Relaxed structures from a DFT study of BuSH adsorbed on Ir(111), with a quarter layer of O in fcc hollows (2×2)

They can include metastable forms and reference structures, such as a clean host or a free molecule. Learned potentials proposed many of the starting structures, and made any amorphous part.

A slab (C4H10Ir64O4S), relaxed in r2SCAN+rVV10 with the first 32 atoms held:
83
Lattice="10.8437 0 0 -5.4218 9.3909 0 0 0 29" pbc="T T F"
Ir 0 1.565 5
Ir 2.711 1.565 5
Ir 5.422 1.565 5
Ir 8.133 1.565 5
Ir -1.355 3.913 5
Ir 1.355 3.913 5
Ir 4.066 3.913 5
Ir 6.777 3.913 5
Ir -2.711 6.261 5
Ir 0 6.261 5
Ir 2.711 6.261 5
Ir 5.422 6.261 5
Ir -4.066 8.608 5
Ir -1.355 8.608 5
Ir 1.355 8.608 5
Ir 4.066 8.608 5
Ir 1.355 0.783 7.213
Ir 4.066 0.783 7.213
Ir 6.777 0.783 7.213
Ir 9.488 0.783 7.213
Ir 0 3.13 7.213
Ir 2.711 3.13 7.213
Ir 5.422 3.13 7.213
Ir 8.133 3.13 7.213
Ir -1.355 5.478 7.213
Ir 1.355 5.478 7.213
Ir 4.066 5.478 7.213
Ir 6.777 5.478 7.213
Ir -2.711 7.826 7.213
Ir 0 7.826 7.213
Ir 2.711 7.826 7.213
Ir 5.422 7.826 7.213
Ir -1.353 2.35 9.38
Ir 1.361 2.344 9.397
Ir 4.072 2.349 9.38
Ir 6.78 2.341 9.397
Ir -2.703 4.691 9.378
Ir 0.001 4.693 9.38
Ir 2.718 4.696 9.38
Ir 5.422 4.693 9.381
Ir -4.063 7.044 9.38
Ir -1.347 7.043 9.399
Ir 4.065 7.045 9.399
Ir 1.358 7.055 9.404
Ir -5.417 9.384 9.379
Ir -2.708 9.384 9.383
Ir 0.011 9.386 9.394
Ir 2.705 9.384 9.402
Ir 0.061 1.596 11.63
Ir 2.653 1.597 11.63
Ir 5.474 1.617 11.622
Ir 8.087 1.618 11.614
Ir 1.357 3.836 11.629
Ir -1.351 3.913 11.559
Ir 4.069 3.911 11.557
Ir 6.779 3.86 11.629
Ir -2.663 6.287 11.632
Ir -0.065 6.287 11.623
Ir 2.771 6.279 11.618
Ir 5.373 6.288 11.629
Ir -1.372 8.537 11.623
Ir 4.085 8.546 11.624
Ir -4.064 8.606 11.559
Ir 1.363 8.607 11.704
O 4.065 0.784 12.844
O 9.495 0.795 12.837
O 1.347 5.454 12.83
O 6.778 5.475 12.853
S 1.361 8.947 14.004
H 3.318 6.606 14.2
H 0.043 9.109 14.253
H 0.906 6.685 14.725
H 5.727 7.161 14.669
H 3.969 8.922 14.937
C 1.564 7.473 15.087
C 3.006 7.01 15.171
C 4.006 8.068 15.62
C 5.426 7.52 15.657
H 3.025 6.158 15.861
H -4.705 8.287 15.965
H 1.21 7.835 16.057
H 5.512 6.679 16.35
H 3.717 8.448 16.607

A slab (C4H10Ir64O4S), relaxed in r2SCAN+rVV10 with the first 32 atoms held:
83
Lattice="10.8437 0 0 -5.4218 9.3909 0 0 0 29" pbc="T T F"
Ir 0 1.565 5
Ir 2.711 1.565 5
Ir 5.422 1.565 5
Ir 8.133 1.565 5
Ir -1.355 3.913 5
Ir 1.355 3.913 5
Ir 4.066 3.913 5
Ir 6.777 3.913 5
Ir -2.711 6.261 5
Ir 0 6.261 5
Ir 2.711 6.261 5
Ir 5.422 6.261 5
Ir -4.066 8.608 5
Ir -1.355 8.608 5
Ir 1.355 8.608 5
Ir 4.066 8.608 5
Ir 1.355 0.783 7.213
Ir 4.066 0.783 7.213
Ir 6.777 0.783 7.213
Ir 9.488 0.783 7.213
Ir 0 3.13 7.213
Ir 2.711 3.13 7.213
Ir 5.422 3.13 7.213
Ir 8.133 3.13 7.213
Ir -1.355 5.478 7.213
Ir 1.355 5.478 7.213
Ir 4.066 5.478 7.213
Ir 6.777 5.478 7.213
Ir -2.711 7.826 7.213
Ir 0 7.826 7.213
Ir 2.711 7.826 7.213
Ir 5.422 7.826 7.213
Ir -1.353 2.349 9.381
Ir 1.36 2.347 9.397
Ir 4.074 2.347 9.384
Ir 6.781 2.341 9.398
Ir -2.703 4.691 9.379
Ir 0 4.692 9.379
Ir 2.72 4.694 9.377
Ir 5.423 4.691 9.379
Ir -4.064 7.045 9.381
Ir -1.347 7.043 9.398
Ir 4.064 7.044 9.397
Ir 1.358 7.051 9.399
Ir -5.418 9.385 9.379
Ir -2.707 9.385 9.382
Ir 0.013 9.383 9.401
Ir 2.703 9.383 9.403
Ir 0.071 1.606 11.627
Ir 2.651 1.603 11.633
Ir 5.477 1.615 11.632
Ir 8.074 1.612 11.622
Ir -1.352 3.911 11.558
Ir 1.359 3.853 11.63
Ir 4.068 3.913 11.557
Ir 6.778 3.859 11.631
Ir -2.665 6.286 11.629
Ir -0.064 6.276 11.615
Ir 2.77 6.273 11.614
Ir 5.373 6.286 11.627
Ir -1.378 8.536 11.625
Ir 4.08 8.545 11.612
Ir -4.066 8.608 11.56
Ir 1.362 8.601 11.706
O 4.059 0.787 12.829
O 9.504 0.804 12.82
O 1.353 5.476 12.856
O 6.778 5.478 12.853
H 3.907 7.808 14.042
S 1.07 8.507 14.019
H 1.219 7.185 14.271
H 6.361 7.745 14.409
H 8.165 0.649 14.667
H 10.501 0.354 15.147
C 3.68 8.123 15.068
C 2.484 9.054 15.055
C 6.163 7.917 15.473
H 3.437 7.207 15.619
C 4.925 8.786 15.652
H 6.039 6.937 15.94
H -3.795 8.39 15.902
H 2.048 9.18 16.049
H 4.766 9.009 16.713

A slab (C4H10Ir64O4S), relaxed in r2SCAN+rVV10 with the first 32 atoms held:
83
Lattice="10.8437 0 0 -5.4218 9.3909 0 0 0 29" pbc="T T F"
Ir 0 1.565 5
Ir 2.711 1.565 5
Ir 5.422 1.565 5
Ir 8.133 1.565 5
Ir -1.355 3.913 5
Ir 1.355 3.913 5
Ir 4.066 3.913 5
Ir 6.777 3.913 5
Ir -2.711 6.261 5
Ir 0 6.261 5
Ir 2.711 6.261 5
Ir 5.422 6.261 5
Ir -4.066 8.608 5
Ir -1.355 8.608 5
Ir 1.355 8.608 5
Ir 4.066 8.608 5
Ir 1.355 0.783 7.213
Ir 4.066 0.783 7.213
Ir 6.777 0.783 7.213
Ir 9.488 0.783 7.213
Ir 0 3.13 7.213
Ir 2.711 3.13 7.213
Ir 5.422 3.13 7.213
Ir 8.133 3.13 7.213
Ir -1.355 5.478 7.213
Ir 1.355 5.478 7.213
Ir 4.066 5.478 7.213
Ir 6.777 5.478 7.213
Ir -2.711 7.826 7.213
Ir 0 7.826 7.213
Ir 2.711 7.826 7.213
Ir 5.422 7.826 7.213
Ir 0.007 0 9.379
Ir 1.354 2.349 9.398
Ir 4.071 2.349 9.38
Ir 6.785 2.348 9.398
Ir -1.353 2.359 9.403
Ir -2.698 4.689 9.4
Ir -0.005 4.689 9.399
Ir 2.717 4.689 9.377
Ir 5.426 4.689 9.384
Ir -4.059 7.043 9.382
Ir -1.351 7.037 9.398
Ir 1.358 7.045 9.378
Ir 4.07 7.04 9.397
Ir -2.711 9.388 9.381
Ir 0.008 9.387 9.379
Ir 2.711 9.389 9.381
Ir 0.061 1.585 11.613
Ir 2.665 1.595 11.627
Ir 5.469 1.592 11.631
Ir 8.063 1.593 11.622
Ir 6.761 3.84 11.632
Ir 1.374 3.856 11.614
Ir 4.068 3.911 11.557
Ir -2.659 6.316 11.624
Ir -0.045 6.308 11.615
Ir 2.765 6.287 11.63
Ir 5.359 6.294 11.633
Ir 4.066 8.527 11.627
Ir -4.066 8.609 11.561
Ir -1.354 8.556 11.629
Ir 1.358 8.607 11.558
Ir -1.346 3.912 11.705
O 9.478 0.757 12.821
O 6.769 5.482 12.828
O 4.067 0.783 12.853
O 1.356 5.481 12.856
H 0.613 2.109 14.042
S -1.415 4.215 14.017
H -0.199 4.756 14.27
H 1.902 0.017 14.422
H 8.943 2 14.67
C 0.228 2.152 15.068
C -1.178 2.72 15.055
H 10.373 0.129 15.158
C 1.655 0.113 15.485
H 0.899 2.827 15.614
C 0.281 0.747 15.66
H 2.44 0.719 15.945
H -3.729 8.506 15.925
H -1.504 3.035 16.049
H 0.008 0.778 16.721

A slab (C4H10Ir64O4S), relaxed in r2SCAN+rVV10 with the first 32 atoms held:
83
Lattice="10.8437 0 0 -5.4218 9.3909 0 0 0 29" pbc="T T F"
Ir 0 1.565 5
Ir 2.711 1.565 5
Ir 5.422 1.565 5
Ir 8.133 1.565 5
Ir -1.355 3.913 5
Ir 1.355 3.913 5
Ir 4.066 3.913 5
Ir 6.777 3.913 5
Ir -2.711 6.261 5
Ir 0 6.261 5
Ir 2.711 6.261 5
Ir 5.422 6.261 5
Ir -4.066 8.608 5
Ir -1.355 8.608 5
Ir 1.355 8.608 5
Ir 4.066 8.608 5
Ir 1.355 0.783 7.213
Ir 4.066 0.783 7.213
Ir 6.777 0.783 7.213
Ir 9.488 0.783 7.213
Ir 0 3.13 7.213
Ir 2.711 3.13 7.213
Ir 5.422 3.13 7.213
Ir 8.133 3.13 7.213
Ir -1.355 5.478 7.213
Ir 1.355 5.478 7.213
Ir 4.066 5.478 7.213
Ir 6.777 5.478 7.213
Ir -2.711 7.826 7.213
Ir 0 7.826 7.213
Ir 2.711 7.826 7.213
Ir 5.422 7.826 7.213
Ir -1.353 2.349 9.381
Ir 1.36 2.347 9.398
Ir 4.074 2.347 9.384
Ir 6.782 2.341 9.399
Ir -2.704 4.691 9.379
Ir -0.001 4.692 9.379
Ir 2.72 4.694 9.378
Ir 5.422 4.691 9.38
Ir -4.063 7.045 9.381
Ir -1.347 7.043 9.399
Ir 4.064 7.044 9.398
Ir 1.358 7.051 9.399
Ir -5.418 9.385 9.377
Ir -2.708 9.385 9.383
Ir 0.013 9.383 9.401
Ir 2.704 9.384 9.401
Ir 0.067 1.603 11.626
Ir 2.649 1.603 11.634
Ir 5.476 1.615 11.63
Ir 8.075 1.61 11.624
Ir -1.354 3.91 11.559
Ir 1.357 3.852 11.631
Ir 4.068 3.912 11.557
Ir 6.777 3.86 11.632
Ir -2.666 6.285 11.63
Ir -0.064 6.274 11.613
Ir 2.768 6.272 11.613
Ir 5.374 6.287 11.626
Ir -1.375 8.536 11.628
Ir 4.079 8.547 11.61
Ir -4.067 8.608 11.56
Ir 1.364 8.598 11.706
O 4.058 0.788 12.828
O 9.503 0.8 12.827
O 1.351 5.475 12.856
O 6.775 5.481 12.856
S 1.103 8.557 14.023
H 3.763 7.183 14.116
H 0.942 7.235 14.262
H 6.093 8.207 14.287
H 8.555 0.211 14.647
H -0.032 0.243 15.047
C 3.491 7.501 15.129
C 2.613 8.737 15.055
C 5.786 8.637 15.25
H 2.915 6.679 15.567
C 4.769 7.732 15.939
H -4.158 8.752 15.857
H 2.219 9.003 16.04
H 5.227 6.757 16.125
H 4.51 8.142 16.922

A slab (C4H10Ir64O4S), relaxed in rev-vdW-DF2 with the first 32 atoms held:
83
Lattice="10.9141 0 0 -5.4571 9.4519 0 0 0 29.1885" pbc="T T F"
Ir 0 1.575 5.033
Ir 2.729 1.575 5.033
Ir 5.457 1.575 5.033
Ir 8.186 1.575 5.033
Ir -1.364 3.938 5.033
Ir 1.364 3.938 5.033
Ir 4.092 3.938 5.033
Ir 6.821 3.938 5.033
Ir -2.729 6.302 5.033
Ir 0 6.302 5.033
Ir 2.729 6.302 5.033
Ir 5.457 6.302 5.033
Ir -4.092 8.664 5.033
Ir -1.364 8.664 5.033
Ir 1.364 8.664 5.033
Ir 4.092 8.664 5.033
Ir 1.364 0.788 7.26
Ir 4.092 0.788 7.26
Ir 6.821 0.788 7.26
Ir 9.55 0.788 7.26
Ir 0 3.15 7.26
Ir 2.729 3.15 7.26
Ir 5.457 3.15 7.26
Ir 8.186 3.15 7.26
Ir -1.364 5.514 7.26
Ir 1.364 5.514 7.26
Ir 4.092 5.514 7.26
Ir 6.821 5.514 7.26
Ir -2.729 7.877 7.26
Ir 0 7.877 7.26
Ir 2.729 7.877 7.26
Ir 5.457 7.877 7.26
Ir -1.363 2.363 9.442
Ir 4.1 2.362 9.445
Ir -2.723 4.722 9.44
Ir 0 4.723 9.44
Ir 2.736 4.725 9.439
Ir 5.458 4.723 9.442
Ir -4.091 7.09 9.443
Ir -5.455 9.447 9.44
Ir -2.725 9.447 9.443
Ir 1.369 2.362 9.465
Ir 6.824 2.357 9.466
Ir -1.357 7.089 9.466
Ir 1.366 7.097 9.46
Ir 4.09 7.09 9.465
Ir 0.012 9.445 9.462
Ir 2.719 9.444 9.465
Ir -1.362 3.937 11.633
Ir 4.094 3.938 11.632
Ir -4.094 8.664 11.634
Ir 0.064 1.613 11.701
Ir 2.674 1.609 11.707
Ir 5.506 1.623 11.705
Ir 8.133 1.618 11.695
Ir 1.367 3.883 11.703
Ir 6.822 3.888 11.704
Ir -2.687 6.325 11.702
Ir -0.059 6.313 11.686
Ir 2.783 6.312 11.687
Ir 5.412 6.325 11.701
Ir -1.389 8.6 11.696
Ir 4.106 8.609 11.686
Ir 1.37 8.656 11.773
O 4.086 0.793 12.926
O 9.567 0.81 12.919
O 6.822 5.513 12.946
O 1.362 5.514 12.95
S 1.05 8.556 14.105
H 3.909 7.843 14.171
H 1.205 7.221 14.349
H 6.367 7.69 14.678
H 8.197 0.639 14.762
C 3.655 8.159 15.2
C 2.466 9.104 15.158
H 10.547 0.309 15.299
H 3.386 7.237 15.746
C 6.122 7.91 15.731
C 4.892 8.811 15.824
H 5.958 6.947 16.237
H -3.912 8.388 16.185
H 2.013 9.244 16.152
H 4.686 9.069 16.878

A slab (C4H10Ir64O4S), relaxed in vdW-DF2 with the first 32 atoms held:
83
Lattice="11.2731 0 0 -5.6365 9.7628 0 0 0 30.1484" pbc="T T F"
Ir 0 1.627 5.198
Ir 2.818 1.627 5.198
Ir 5.637 1.627 5.198
Ir 8.455 1.627 5.198
Ir -1.409 4.068 5.198
Ir 1.409 4.068 5.198
Ir 4.227 4.068 5.198
Ir 7.045 4.068 5.198
Ir -2.818 6.509 5.198
Ir 0 6.509 5.198
Ir 2.818 6.509 5.198
Ir 5.637 6.509 5.198
Ir -4.227 8.949 5.198
Ir -1.409 8.949 5.198
Ir 1.409 8.949 5.198
Ir 4.227 8.949 5.198
Ir 1.409 0.814 7.499
Ir 4.227 0.814 7.499
Ir 7.045 0.814 7.499
Ir 9.864 0.814 7.499
Ir 0 3.254 7.499
Ir 2.818 3.254 7.499
Ir 5.637 3.254 7.499
Ir 8.455 3.254 7.499
Ir -1.409 5.695 7.499
Ir 1.409 5.695 7.499
Ir 4.227 5.695 7.499
Ir 7.045 5.695 7.499
Ir -2.818 8.136 7.499
Ir 0 8.136 7.499
Ir 2.818 8.136 7.499
Ir 5.637 8.136 7.499
Ir -1.41 2.44 9.743
Ir 4.233 2.438 9.746
Ir -2.811 4.876 9.738
Ir -0.001 4.88 9.741
Ir 2.827 4.88 9.739
Ir 5.637 4.879 9.741
Ir -4.226 7.323 9.741
Ir -5.633 9.757 9.739
Ir -2.815 9.76 9.745
Ir 1.41 2.441 9.77
Ir 7.045 2.434 9.767
Ir -1.405 7.324 9.764
Ir 1.409 7.331 9.767
Ir 4.221 7.324 9.761
Ir 0.014 9.754 9.767
Ir 2.807 9.755 9.772
Ir -1.405 4.063 12.004
Ir 4.23 4.066 12.002
Ir -4.226 8.95 12.002
Ir 0.101 1.688 12.109
Ir 2.715 1.692 12.111
Ir 5.728 1.704 12.105
Ir 8.359 1.7 12.098
Ir 1.411 3.968 12.114
Ir 7.048 3.981 12.111
Ir -2.745 6.547 12.108
Ir -0.112 6.541 12.086
Ir 2.918 6.54 12.088
Ir 5.553 6.555 12.103
Ir -1.435 8.829 12.099
Ir 4.245 8.839 12.082
Ir 1.417 8.938 12.17
O 4.221 0.815 13.226
O 9.875 0.82 13.235
O 1.404 5.702 13.264
O 7.041 5.697 13.283
S 1.125 8.888 14.617
H 3.849 7.679 14.771
H 1.12 7.552 14.858
H 8.739 0.375 15.165
H 6.233 6.978 15.486
C 2.662 9.264 15.642
H 5.423 9.362 15.72
C 3.662 8.108 15.759
H 3.232 7.309 16.375
C 5.011 8.571 16.357
C 6.025 7.415 16.466
H 2.262 9.556 16.615
H -4.302 7.766 16.883
H 5.646 6.62 17.114
H 4.844 9.015 17.345
